Relaxed structures: Pnma Ca3SiO(001) on Fm-3m Mg2Si(110)

1 cell of Ca3SiO(001) on 2 of Mg2Si(110), with [100] along [001]; the film is strained by −4.6% and −4.7% in the plane and +2.8% along its normal. The learned potential PET-MAD placed the film on the substrate, for up to three pairs of terminations. DFT then relaxed up to 6 Å on each side of the interface, with the rest of the substrate held and the rest of the film rigid, and the same atoms of each slab alone.

The interface (42 Ca, 40 Mg, 14 O and 34 Si atoms), relaxed in r2SCAN+rVV10:
130
Lattice="0 6.3218 0 -8.9404 0 0 0 0 60.48" pbc="T T F"
Si -6.707 3.16 7.752
Si -2.237 3.16 7.752
Mg -4.471 1.705 7.867
Mg -0.001 1.705 7.867
Mg -4.471 4.61 7.873
Mg -0.001 4.61 7.873
Si -8.939 0.001 9.969
Si -4.469 0.001 9.969
Mg -6.704 1.607 9.99
Mg -2.234 1.607 9.99
Mg -6.704 4.716 9.991
Mg -2.233 4.716 9.991
Mg -4.47 1.58 12.243
Mg 0 1.58 12.243
Si -6.705 3.161 12.243
Si -2.235 3.161 12.243
Mg -4.47 4.741 12.243
Mg 0 4.741 12.243
Si -4.47 0 14.478
Si 0 0 14.478
Mg -6.705 1.58 14.478
Mg -2.235 1.58 14.478
Mg -6.705 4.741 14.478
Mg -2.235 4.741 14.478
Mg -4.47 1.58 16.713
Mg 0 1.58 16.713
Si -6.705 3.161 16.713
Si -2.235 3.161 16.713
Mg -4.47 4.741 16.713
Mg 0 4.741 16.713
Si -4.47 0 18.948
Si 0 0 18.948
Mg -6.705 1.58 18.948
Mg -2.235 1.58 18.948
Mg -6.705 4.741 18.948
Mg -2.235 4.741 18.948
Mg -4.47 1.58 21.183
Mg 0 1.58 21.183
Si -6.705 3.161 21.183
Si -2.235 3.161 21.183
Mg -4.47 4.741 21.183
Mg 0 4.741 21.183
Mg -6.705 1.573 23.407
Mg -2.235 1.575 23.408
Mg -6.705 4.748 23.423
Mg -2.235 4.742 23.431
Si -4.468 6.318 23.392
Si -0.002 6.318 23.392
Mg -4.459 1.622 25.566
Mg -0.011 1.622 25.565
Si -6.705 3.211 25.684
Si -2.235 3.215 25.724
Mg -4.466 4.814 25.722
Mg -0.004 4.814 25.722
Mg -6.705 1.241 27.403
Mg -2.235 1.242 27.464
Si -8.926 6.296 27.925
Si -4.485 6.296 27.925
Mg -6.706 4.584 28.208
Mg -2.234 4.663 28.325
Ca -4.449 2.56 29.695
Ca -0.019 2.559 29.698
Ca -6.704 0.401 30.611
Ca -2.234 0.469 30.931
Si -6.704 3.717 31.018
Si -2.235 3.74 31.087
O -8.903 0.761 31.169
O -4.505 0.761 31.168
Ca -8.822 5.323 32.587
Ca -4.586 5.328 32.593
Ca -8.778 2.087 32.895
Ca -4.632 2.092 32.889
Ca -2.234 3.81 34.141
Si -2.235 0.627 34.386
O -4.464 3.811 34.448
O -0.003 3.813 34.448
Si -6.703 0.603 34.54
Ca -6.704 3.852 34.731
Ca -4.284 5.403 36.125
Ca -0.186 5.421 36.11
Ca -4.284 2.242 36.171
Ca -0.181 2.26 36.185
Ca -6.704 0.639 37.548
Si -6.701 3.788 37.805
O -8.938 0.638 37.856
O -4.468 0.639 37.855
Si -2.235 3.811 37.906
Ca -2.231 0.639 38.164
Ca -8.749 5.34 39.526
Ca -4.647 5.357 39.54
Ca -8.75 2.179 39.606
Ca -4.652 2.196 39.591
Ca -2.232 3.798 40.966
Si -2.236 0.648 41.223
Si -6.701 0.628 41.325
O -8.938 3.8 41.273
O -4.468 3.799 41.274
Ca -6.703 3.802 41.582
Ca -0.186 5.421 42.946
Ca -4.284 2.242 43.008
Ca -0.181 2.26 43.022
Ca -4.284 5.403 42.961
Ca -6.704 0.639 44.385
Si -6.701 3.788 44.642
O -8.938 0.638 44.692
O -4.468 0.639 44.692
Si -2.235 3.811 44.743
Ca -2.231 0.639 45.001
Ca -8.75 2.179 46.443
Ca -4.652 2.196 46.428
Ca -8.749 5.34 46.363
Ca -4.647 5.357 46.376
Ca -2.232 3.756 47.896
Si -2.234 0.667 48.014
Si -6.701 0.652 48.14
O -8.925 3.794 48.08
O -4.481 3.797 48.081
Ca -6.701 3.807 48.35
Ca -4.332 5.508 49.671
Ca -0.133 5.511 49.666
Ca -4.39 2.238 49.918
Ca -0.071 2.242 49.924
Si -2.235 3.851 51.244
Si -6.701 3.842 51.3
O -4.436 0.449 51.599
O -0.037 0.451 51.597
Ca -6.704 0.788 51.691
Ca -2.233 0.888 51.988
Ca -4.465 4.772 52.778
Ca -0.001 4.772 52.777

The strained slab of Pnma Ca3SiO(001) alone (42 Ca, 14 O and 14 Si atoms), relaxed in r2SCAN+rVV10:
70
Lattice="0 6.3218 0 -8.9404 0 0 0 0 38.4" pbc="T T F"
Ca -4.46 2.862 7.689
Ca -0.011 2.861 7.691
Ca -6.705 0.429 8.549
Ca -2.235 0.517 8.828
O -8.911 0.871 8.88
O -4.499 0.871 8.878
Si -6.705 3.779 9.185
Si -2.236 3.786 9.181
Ca -8.857 5.393 10.559
Ca -4.553 5.395 10.563
Ca -8.816 2.13 10.795
Ca -4.593 2.132 10.79
Ca -2.234 3.833 12.138
Si -2.235 0.657 12.302
Si -6.704 0.643 12.441
O -4.46 3.84 12.385
O -0.008 3.843 12.385
Ca -6.704 3.868 12.597
Ca -0.185 5.454 14.036
Ca -4.282 2.275 14.097
Ca -0.18 2.293 14.111
Ca -4.283 5.436 14.051
Ca -6.702 0.672 15.474
Si -6.7 3.821 15.731
O -8.937 0.672 15.782
O -4.467 0.672 15.781
Si -2.234 3.844 15.832
Ca -2.23 0.672 16.09
Ca -8.748 2.212 17.532
Ca -4.65 2.229 17.517
Ca -8.748 5.373 17.452
Ca -4.646 5.39 17.466
Ca -2.231 3.831 18.892
Si -2.235 0.682 19.149
O -8.937 3.833 19.2
O -4.467 3.832 19.2
Si -6.7 0.662 19.251
Ca -6.702 3.835 19.508
Ca -4.282 2.275 20.934
Ca -0.18 2.293 20.948
Ca -4.283 5.436 20.887
Ca -0.185 5.454 20.872
Ca -6.702 0.672 22.311
O -8.937 0.672 22.618
O -4.467 0.672 22.618
Si -6.7 3.821 22.568
Si -2.234 3.844 22.669
Ca -2.23 0.672 22.927
Ca -8.748 5.373 24.289
Ca -4.646 5.39 24.302
Ca -8.748 2.212 24.369
Ca -4.65 2.229 24.354
Ca -2.231 3.789 25.822
Si -2.233 0.7 25.94
O -8.924 3.827 26.006
O -4.48 3.83 26.007
Si -6.699 0.685 26.066
Ca -6.7 3.84 26.276
Ca -4.331 5.542 27.597
Ca -0.132 5.544 27.592
Ca -4.389 2.272 27.844
Ca -0.07 2.275 27.85
Si -6.7 3.876 29.226
Si -2.234 3.884 29.17
O -4.435 0.482 29.525
O -0.036 0.484 29.523
Ca -6.703 0.822 29.617
Ca -2.232 0.921 29.914
Ca -4.464 4.805 30.704
Ca 0 4.806 30.703

The interface (42 Ca, 40 Mg, 14 O and 34 Si atoms), relaxed in r2SCAN+rVV10:
130
Lattice="0 6.3218 0 -8.9404 0 0 0 0 60.48" pbc="T T F"
Si -6.707 3.16 7.743
Si -2.237 3.16 7.743
Mg -4.471 1.705 7.858
Mg -0.001 1.705 7.858
Mg -4.471 4.61 7.864
Mg -0.001 4.61 7.864
Si -8.939 0.001 9.96
Si -4.469 0.001 9.96
Mg -6.704 1.607 9.981
Mg -2.234 1.607 9.981
Mg -6.704 4.716 9.982
Mg -2.233 4.716 9.982
Mg -4.47 1.58 12.234
Mg 0 1.58 12.234
Si -6.705 3.161 12.234
Si -2.235 3.161 12.234
Mg -4.47 4.741 12.234
Mg 0 4.741 12.234
Si -4.47 0 14.469
Si 0 0 14.469
Mg -6.705 1.58 14.469
Mg -2.235 1.58 14.469
Mg -6.705 4.741 14.469
Mg -2.235 4.741 14.469
Mg -4.47 1.58 16.704
Mg 0 1.58 16.704
Si -6.705 3.161 16.704
Si -2.235 3.161 16.704
Mg -4.47 4.741 16.704
Mg 0 4.741 16.704
Si -4.47 0 18.939
Si 0 0 18.939
Mg -6.705 1.58 18.939
Mg -2.235 1.58 18.939
Mg -6.705 4.741 18.939
Mg -2.235 4.741 18.939
Mg -4.47 1.58 21.174
Mg 0 1.58 21.174
Si -6.705 3.161 21.174
Si -2.235 3.161 21.174
Mg -4.47 4.741 21.174
Mg 0 4.741 21.174
Si -8.938 0.004 23.384
Si -4.472 0.004 23.384
Mg -6.705 1.58 23.423
Mg -2.235 1.574 23.414
Mg -6.705 4.748 23.399
Mg -2.235 4.75 23.398
Mg -8.929 4.701 25.557
Mg -4.482 4.701 25.557
Mg -8.936 1.509 25.713
Mg -4.475 1.51 25.713
Si -6.705 3.109 25.715
Si -2.235 3.113 25.675
Mg -2.235 5.084 27.394
Mg -6.705 5.08 27.458
Si -4.455 0.028 27.917
Si -0.014 0.027 27.917
Mg -2.234 1.74 28.197
Mg -6.705 1.661 28.316
Ca -8.92 3.761 29.687
Ca -4.488 3.76 29.684
Ca -2.234 5.928 30.601
Ca -6.703 5.859 30.922
Si -2.234 2.602 31.013
Si -6.703 2.584 31.082
O -4.432 5.562 31.159
O -0.035 5.562 31.16
Ca -4.351 0.979 32.61
Ca -0.115 0.983 32.604
Ca -4.301 4.215 32.863
Ca -0.164 4.22 32.869
Ca -6.703 2.503 34.137
O -8.934 2.515 34.446
O -4.472 2.518 34.447
Si -6.703 5.711 34.38
Si -2.234 5.718 34.534
Ca -2.233 2.463 34.73
Ca -8.754 4.117 36.123
Ca -4.656 4.135 36.108
Ca -8.753 0.956 36.169
Ca -4.651 0.974 36.183
Ca -2.233 5.675 37.546
Si -2.231 2.502 37.803
Si -6.704 2.525 37.904
O -8.938 5.675 37.853
O -4.467 5.674 37.854
Ca -6.701 5.675 38.162
Ca -4.279 4.053 39.524
Ca -0.176 4.071 39.538
Ca -4.279 0.893 39.604
Ca -0.181 0.91 39.589
Ca -6.702 2.512 40.964
Si -6.706 5.684 41.221
O -8.938 2.513 41.272
O -4.468 2.514 41.271
Si -2.231 5.664 41.323
Ca -2.232 2.516 41.58
Ca -4.656 4.135 42.944
Ca -8.753 0.956 43.005
Ca -4.651 0.974 43.02
Ca -8.754 4.117 42.959
Ca -2.233 5.675 44.383
Si -2.231 2.502 44.639
Si -6.704 2.525 44.741
O -8.938 5.675 44.689
O -4.467 5.674 44.69
Ca -6.701 5.675 44.998
Ca -4.279 0.893 46.441
Ca -0.181 0.91 46.426
Ca -4.279 4.053 46.36
Ca -0.176 4.071 46.374
Ca -6.701 2.558 47.893
Si -6.702 5.645 48.015
O -4.455 2.504 48.078
O -0.01 2.507 48.079
Si -2.231 5.643 48.135
Ca -2.23 2.519 48.345
Ca -8.805 0.81 49.685
Ca -4.599 0.813 49.691
Ca -8.858 4.079 49.904
Ca -4.545 4.082 49.898
Si -6.704 2.464 51.246
Si -2.235 2.469 51.291
O -8.906 5.861 51.601
O -4.505 5.861 51.603
Ca -2.234 5.511 51.699
Ca -6.703 5.417 51.988
Ca -8.935 1.544 52.784
Ca -4.47 1.545 52.787

The strained slab of Pnma Ca3SiO(001) alone (42 Ca, 14 O and 14 Si atoms), relaxed in r2SCAN+rVV10:
70
Lattice="0 6.3218 0 -8.9404 0 0 0 0 38.4" pbc="T T F"
Ca -8.926 3.457 7.682
Ca -4.479 3.455 7.679
Ca -2.233 5.902 8.533
Ca -6.702 5.814 8.813
O -4.438 5.45 8.866
O -0.027 5.45 8.867
Si -6.702 2.538 9.179
Si -2.232 2.539 9.181
Ca -4.383 0.92 10.579
Ca -0.081 0.922 10.574
Ca -4.341 4.186 10.768
Ca -0.122 4.189 10.773
Ca -6.702 2.485 12.133
Si -6.701 5.684 12.297
O -8.928 2.493 12.382
O -4.475 2.496 12.382
Si -2.232 5.684 12.438
Ca -2.231 2.453 12.595
Ca -8.751 4.094 14.049
Ca -4.653 4.111 14.034
Ca -8.751 0.932 14.095
Ca -4.648 0.95 14.11
Ca -2.23 5.651 15.473
Si -2.228 2.479 15.729
Si -6.702 2.501 15.831
O -8.935 5.651 15.78
O -4.465 5.651 15.78
Ca -6.698 5.651 16.088
Ca -4.276 0.869 17.531
Ca -0.178 0.887 17.516
Ca -4.276 4.03 17.451
Ca -0.174 4.047 17.464
Ca -6.699 2.488 18.891
Si -6.703 5.661 19.148
O -8.935 2.49 19.198
O -4.465 2.49 19.198
Si -2.228 5.641 19.249
Ca -2.229 2.492 19.506
Ca -8.751 0.932 20.932
Ca -4.648 0.95 20.946
Ca -8.751 4.094 20.886
Ca -4.653 4.111 20.871
Ca -2.23 5.651 22.309
Si -2.228 2.479 22.566
O -8.935 5.651 22.616
O -4.465 5.651 22.617
Si -6.702 2.501 22.667
Ca -6.698 5.651 22.925
Ca -4.276 4.03 24.287
Ca -0.174 4.047 24.3
Ca -4.276 0.869 24.367
Ca -0.178 0.887 24.352
Ca -6.699 2.534 25.819
Si -6.7 5.621 25.941
O -4.452 2.481 26.005
O -0.008 2.483 26.006
Si -2.229 5.619 26.062
Ca -2.228 2.496 26.272
Ca -8.802 0.786 27.612
Ca -4.596 0.789 27.617
Ca -8.856 4.056 27.831
Ca -4.543 4.058 27.825
Si -6.702 2.441 29.172
Si -2.233 2.446 29.217
O -8.904 5.838 29.528
O -4.502 5.838 29.529
Ca -2.232 5.487 29.625
Ca -6.7 5.394 29.915
Ca -8.932 1.52 30.711
Ca -4.468 1.522 30.714

The interface (42 Ca, 40 Mg, 14 O and 34 Si atoms), relaxed in r2SCAN+rVV10:
130
Lattice="0 6.3218 0 -8.9404 0 0 0 0 60.48" pbc="T T F"
Si -6.707 3.16 7.538
Si -2.237 3.16 7.538
Mg -4.471 1.705 7.653
Mg -0.001 1.705 7.653
Mg -4.471 4.61 7.658
Mg -0.001 4.61 7.658
Si -8.939 0.001 9.755
Si -4.469 0.001 9.755
Mg -6.704 1.607 9.776
Mg -2.234 1.607 9.776
Mg -6.704 4.716 9.777
Mg -2.233 4.716 9.777
Mg -4.47 1.58 12.028
Mg 0 1.58 12.028
Si -6.705 3.161 12.028
Si -2.235 3.161 12.028
Mg -4.47 4.741 12.028
Mg 0 4.741 12.028
Si -4.47 0 14.264
Si 0 0 14.264
Mg -6.705 1.58 14.264
Mg -2.235 1.58 14.264
Mg -6.705 4.741 14.264
Mg -2.235 4.741 14.264
Mg -4.47 1.58 16.499
Mg 0 1.58 16.499
Si -6.705 3.161 16.499
Si -2.235 3.161 16.499
Mg -4.47 4.741 16.499
Mg 0 4.741 16.499
Si -4.47 0 18.734
Si 0 0 18.734
Mg -6.705 1.58 18.734
Mg -2.235 1.58 18.734
Mg -6.705 4.741 18.734
Mg -2.235 4.741 18.734
Mg -4.47 1.58 20.969
Mg 0 1.58 20.969
Si -6.705 3.161 20.969
Si -2.235 3.161 20.969
Mg -4.47 4.741 20.969
Mg 0 4.741 20.969
Mg -6.699 1.57 23.203
Mg -2.24 1.573 23.208
Mg -6.711 4.746 23.205
Mg -2.228 4.743 23.208
Si -4.468 6.317 23.188
Si -0.001 6.321 23.189
Mg -0.002 1.513 25.439
Mg -4.463 4.797 25.435
Mg -4.466 1.585 25.462
Si -6.704 3.155 25.457
Si -2.233 3.155 25.488
Mg -0.004 4.727 25.463
Mg -6.827 1.55 27.643
Mg -6.578 4.763 27.631
Si -4.479 0.09 27.709
Mg -2.098 1.531 27.688
Mg -2.371 4.772 27.693
Si -8.927 6.216 27.715
Ca -4.452 2.227 29.889
Ca -0.001 4.042 29.877
Ca -6.697 6.302 30.687
Ca -2.22 6.306 30.933
O -8.899 6.075 31.25
O -4.489 0.208 31.251
Si -6.699 3.137 31.292
Si -2.224 3.14 31.317
Ca -4.556 4.774 32.747
Ca -8.831 1.494 32.769
Ca -4.593 1.482 33.026
Ca -8.795 4.784 33.005
Ca -2.224 3.135 34.333
Si -2.223 6.31 34.542
O -8.937 3.119 34.61
O -4.452 3.169 34.608
Si -6.696 6.301 34.681
Ca -6.694 3.138 34.864
Ca -4.274 1.579 36.325
Ca -0.172 1.597 36.339
Ca -4.275 4.74 36.279
Ca -0.176 4.758 36.264
Ca -6.694 6.298 37.703
Si -6.692 3.125 37.959
O -8.928 6.297 38.01
O -4.459 6.298 38.009
Si -2.225 3.148 38.06
Ca -2.222 6.298 38.318
Ca -4.642 1.533 39.746
Ca -8.74 4.677 39.68
Ca -4.637 4.694 39.694
Ca -8.74 1.516 39.761
Ca -2.223 3.135 41.121
O -8.929 3.137 41.428
O -4.458 3.136 41.428
Si -2.227 6.307 41.377
Si -6.692 6.287 41.479
Ca -6.693 3.139 41.736
Ca -4.275 4.74 43.115
Ca -0.176 4.758 43.1
Ca -4.274 1.579 43.162
Ca -0.172 1.597 43.176
Ca -6.694 6.298 44.539
Si -6.692 3.125 44.796
O -8.928 6.297 44.847
O -4.459 6.298 44.846
Si -2.225 3.148 44.897
Ca -2.222 6.298 45.155
Ca -8.74 4.677 46.517
Ca -4.637 4.694 46.53
Ca -8.74 1.516 46.597
Ca -4.642 1.533 46.582
Ca -2.223 3.137 48.042
O -4.471 3.112 48.23
O -8.917 3.15 48.229
Si -2.222 6.298 48.184
Si -6.693 6.289 48.301
Ca -6.691 3.143 48.487
Ca -0.11 1.501 49.849
Ca -4.335 4.783 49.83
Ca -0.073 4.762 50.047
Ca -4.373 1.519 50.071
Si -6.698 3.137 51.425
Si -2.224 3.141 51.404
O -0.016 0.288 51.775
O -4.438 5.987 51.769
Ca -6.697 6.292 51.799
Ca -2.223 6.293 52.091
Ca -8.915 2.319 52.948
Ca -4.478 3.962 52.939

The strained slab of Pnma Ca3SiO(001) alone (42 Ca, 14 O and 14 Si atoms), relaxed in r2SCAN+rVV10:
70
Lattice="0 6.3218 0 -8.9404 0 0 0 0 38.4" pbc="T T F"
Ca -4.427 2.289 7.678
Ca -0.013 3.978 7.671
Ca -6.692 6.301 8.604
O -4.473 0.275 8.867
O -8.908 5.995 8.859
Ca -2.217 6.302 8.858
Si -6.691 3.133 9.176
Si -2.219 3.136 9.203
Ca -8.838 1.519 10.581
Ca -4.541 4.75 10.555
Ca -4.568 1.492 10.788
Ca -8.809 4.774 10.769
Ca -2.219 3.136 12.147
Si -2.218 6.308 12.297
O -8.933 3.122 12.391
O -4.445 3.165 12.389
Si -6.691 6.3 12.423
Ca -6.688 3.137 12.599
Ca -0.17 4.759 14.036
Ca -4.268 1.58 14.097
Ca -0.165 1.598 14.111
Ca -4.268 4.741 14.05
Ca -6.688 6.299 15.474
Si -6.685 3.126 15.731
Si -2.219 3.149 15.832
O -8.922 6.298 15.782
O -4.452 6.299 15.781
Ca -2.215 6.299 16.09
Ca -8.734 1.517 17.532
Ca -4.636 1.534 17.517
Ca -8.733 4.678 17.452
Ca -4.631 4.695 17.465
Ca -2.216 3.136 18.892
Si -2.22 6.308 19.149
O -8.923 3.138 19.199
O -4.452 3.137 19.2
Si -6.685 6.288 19.251
Ca -6.687 3.14 19.508
Ca -4.268 1.58 20.933
Ca -0.165 1.598 20.948
Ca -4.268 4.741 20.887
Ca -0.17 4.759 20.872
Ca -6.688 6.299 22.311
Si -6.685 3.126 22.567
O -8.922 6.298 22.618
O -4.452 6.299 22.617
Si -2.219 3.149 22.669
Ca -2.215 6.299 22.926
Ca -8.733 4.678 24.288
Ca -4.631 4.695 24.302
Ca -8.734 1.517 24.369
Ca -4.636 1.534 24.354
Ca -2.216 3.138 25.814
O -4.464 3.113 26.002
O -8.911 3.151 26
Si -2.215 6.299 25.955
Si -6.687 6.29 26.073
Ca -6.685 3.144 26.259
Ca -0.103 1.502 27.621
Ca -4.328 4.784 27.601
Ca -4.367 1.52 27.843
Ca -0.067 4.763 27.819
Si -6.691 3.138 29.197
Si -2.217 3.142 29.176
O -0.009 0.289 29.547
O -4.431 5.988 29.541
Ca -6.691 6.293 29.57
Ca -2.217 6.294 29.863
Ca -8.909 2.32 30.719
Ca -4.472 3.963 30.711
